Relaxed point defects in ScHf7Ge8Pt8 (F-43m)

Each is one defect in a periodic cell, named by the atoms that it adds and removes. Nearby atoms may have rearranged, and its site needn't be the most stable one. Unless it was free, the lattice is the bulk crystal's, which may come from another functional.

One Hf vacancy (Ge32Hf27Pt32Sc4), relaxed in r2SCAN:
95
Lattice="0 12.2841 0 -12.2841 0 0 0 0 12.2841" pbc="T T T"
Hf -6.146 -0.001 -0.001
Sc -0.026 0.021 0.022
Hf -3.042 3.042 0.027
Hf -9.252 3.083 0.021
Hf -12.268 6.104 0.022
Sc -6.151 6.126 0.001
Hf -9.224 9.201 0.001
Pt -4.614 1.522 1.522
Pt -7.701 4.585 1.541
Pt -10.753 7.668 1.523
Pt -4.574 7.664 1.55
Pt -1.556 10.725 1.541
Pt -7.703 10.764 1.529
Pt -10.819 1.632 1.632
Pt -1.451 4.52 1.607
Hf -3.042 0.027 3.042
Hf -9.252 6.105 3.044
Ge -6.147 6.132 3.049
Hf -9.252 0.02 3.083
Ge -9.204 3.063 3.063
Hf -6.143 3.063 3.063
Ge -3.085 3.063 3.063
Hf -3.042 6.099 3.084
Ge -0.01 6.15 3.076
Ge -9.218 9.205 3.063
Hf -6.148 9.205 3.063
Ge -3.076 9.205 3.063
Hf -0.001 9.205 3.063
Ge -6.147 12.278 3.078
Ge -0.009 12.26 3.051
Pt -1.451 1.606 4.52
Pt -10.819 4.493 4.494
Pt -7.701 1.541 4.586
Pt -4.614 4.604 4.604
Pt -7.703 7.646 4.598
Pt -1.556 7.685 4.586
Pt -10.753 10.742 4.604
Pt -4.574 10.746 4.577
Hf -12.268 0.022 6.104
Sc -6.151 0 6.126
Hf -9.252 3.044 6.106
Ge -6.147 3.049 6.133
Hf -3.042 3.084 6.1
Ge -9.236 6.139 6.14
Hf -6.145 6.127 6.127
Ge -3.07 6.143 6.143
Sc -0.026 6.104 6.105
Hf -9.223 9.209 6.126
Ge -6.148 9.222 6.134
Hf -3.069 9.203 6.128
Ge -0.006 9.189 6.136
Ge -9.191 12.267 6.143
Ge -3.096 12.277 6.133
Ge -0.01 3.075 6.15
Pt -7.703 4.597 7.646
Pt -1.539 10.764 7.647
Pt -10.753 1.522 7.669
Pt -4.574 1.549 7.665
Pt -1.556 4.586 7.686
Pt -10.736 7.668 7.669
Pt -4.614 7.667 7.667
Pt -7.7 10.724 7.687
Hf -9.224 0 9.201
Ge -9.218 3.063 9.205
Hf -6.148 3.063 9.206
Ge -3.076 3.063 9.205
Hf -0.001 3.063 9.205
Hf -9.223 6.126 9.21
Ge -6.148 6.133 9.223
Hf -3.069 6.128 9.203
Ge -0.006 6.136 9.19
Ge -9.218 9.205 9.205
Hf -6.146 9.205 9.205
Ge -3.076 9.205 9.206
Hf -0.009 9.205 9.205
Ge -6.148 12.277 9.188
Hf -3.069 12.282 9.208
Ge -0.006 12.274 9.221
Pt -1.556 1.54 10.725
Pt -10.753 4.604 10.742
Pt -4.574 4.577 10.746
Pt -7.7 7.686 10.724
Pt -10.736 10.742 10.742
Pt -4.614 10.744 10.744
Pt -7.703 1.529 10.765
Pt -1.539 7.646 10.764
Ge -6.147 3.077 12.278
Ge -0.009 3.05 12.261
Ge -9.191 6.143 12.268
Ge -3.096 6.133 12.278
Ge -6.148 9.188 12.277
Hf -3.069 9.207 12.283
Ge -0.006 9.221 12.275
Ge -9.236 12.271 12.271
Ge -3.071 12.267 12.268
